Relaxed structures from a DFT study of the aqueous cleavage of the Si-C bond of Si(CH3)2(OH)-CH3 (a cluster model of a low-k organosilicate) by acid hydrolysis with H3O⁺; 3 further explicit waters

They can include metastable forms and fragments. Learned potentials proposed many of the starting structures.

The reactants' complex (3 C, 19 H, 5 O and 1 Si atoms, charge +1, singlet), relaxed in B3LYP-D4 in a continuum of water:
28
pbc="F F F"
C 2.577 1.759 -1.713
Si 1.481 0.883 -0.49
C 2.437 0.352 1.019
O 0.258 1.965 -0.003
C 0.545 -0.533 -1.248
O -2.175 -2.658 0.375
O -3.15 -0.315 -0.734
O -1.217 -1.014 2.383
O -1.907 1.053 1.04
H 3.046 2.648 -1.259
H 3.385 1.087 -2.051
H 2.008 2.083 -2.599
H 2.917 1.215 1.511
H 3.229 -0.364 0.742
H 1.775 -0.138 1.752
H 0.528 2.819 0.369
H -0.1 -1.025 -0.504
H -0.088 -0.192 -2.083
H 1.249 -1.286 -1.639
H -1.51 -3.132 -0.15
H -2.842 -1.212 -0.46
H -2.824 -3.334 0.63
H -2.807 -0.186 -1.632
H -2.422 0.587 0.279
H -1.482 -1.704 1.728
H -0.252 -1.088 2.462
H -1.061 1.455 0.631
H -1.597 0.276 1.643

The products' complex (3 C, 19 H, 5 O and 1 Si atoms, charge +1, singlet), relaxed in B3LYP-D4 in a continuum of water:
28
pbc="F F F"
C 2.23 1.33 -2.222
Si 1.23 0.836 -0.745
C 1.768 1.517 0.883
O 1.265 -0.829 -0.576
C -2.019 -1.925 -1.196
O -0.354 1.338 -0.945
O -2.099 1.248 1.117
O -1.067 -0.275 2.81
O 0.303 -2.015 1.653
H 2.219 2.424 -2.35
H 1.826 0.873 -3.14
H 3.277 1.004 -2.109
H 1.109 1.164 1.692
H 1.739 2.618 0.871
H 2.797 1.201 1.114
H 1.138 -1.38 -1.364
H -2.137 -1.312 -0.292
H -1.595 -1.307 -2.001
H -1.338 -2.762 -0.982
H -2.997 -2.317 -1.509
H -0.793 1.168 -1.793
H -2.937 0.879 0.795
H -1.5 1.288 0.325
H -1.506 0.367 2.092
H -0.467 0.26 3.36
H -0.486 -1.01 2.316
H 0.658 -1.627 0.811
H -0.263 -2.756 1.382

An intermediate (3 C, 19 H, 5 O and 1 Si atoms, charge +1, singlet), relaxed in B3LYP-D4 in a continuum of water:
28
pbc="F F F"
C -0.048 1.605 -0.731
Si -0.909 0.278 -1.639
C -1.343 0.409 -3.404
O -1.616 -0.882 -0.832
C 1.386 -1.365 -1.932
O -1.3 -1.213 1.619
O 1.309 -1.891 1.967
O -1.003 1.353 2.626
O 1.732 0.755 2.546
H 0.503 1.197 0.129
H -0.813 2.308 -0.354
H 0.636 2.154 -1.396
H -1.54 -0.582 -3.838
H -2.262 1.018 -3.478
H -0.544 0.92 -3.962
H -1.483 -1.029 0.21
H 1.161 -0.381 -2.391
H 0.691 -2.132 -2.298
H 2.407 -1.596 -2.269
H -1.285 -0.311 2.018
H 1.49 -2.437 2.747
H -0.378 -1.556 1.759
H 1.368 -1.309 -0.836
H 0.798 1.049 2.647
H 2.159 0.966 3.39
H -1.269 2.052 2.006
H -1.418 1.59 3.47
H 1.57 -0.972 2.228

An intermediate (3 C, 19 H, 5 O and 1 Si atoms, charge +1, singlet), relaxed in B3LYP-D4 in a continuum of water:
28
pbc="F F F"
C 2.714 0.791 1.473
Si 1.653 0.637 -0.01
C 2.302 -0.292 -1.449
O 0.295 1.391 -0.095
C -0.079 -1.757 1.106
O -3.427 0.836 0.321
O -1.218 -1.603 -2.407
O -1.463 1.691 1.988
O -1.669 0.811 -1.548
H 2.169 1.232 2.319
H 3.116 -0.196 1.754
H 3.572 1.439 1.218
H 2.849 -1.188 -1.115
H 3.017 0.359 -1.985
H 1.495 -0.575 -2.14
H -2.431 0.764 -0.86
H 0.392 -1.117 1.868
H -0.259 -2.748 1.547
H -1.027 -1.308 0.782
H -3.731 -0.044 0.592
H -2.807 1.138 1.037
H -1.506 -0.128 -1.901
H -0.46 -1.975 -1.927
H -0.96 -1.63 -3.342
H -0.763 1.664 1.291
H -1.535 2.623 2.242
H 0.583 -1.89 0.235
H -0.822 1.076 -0.996
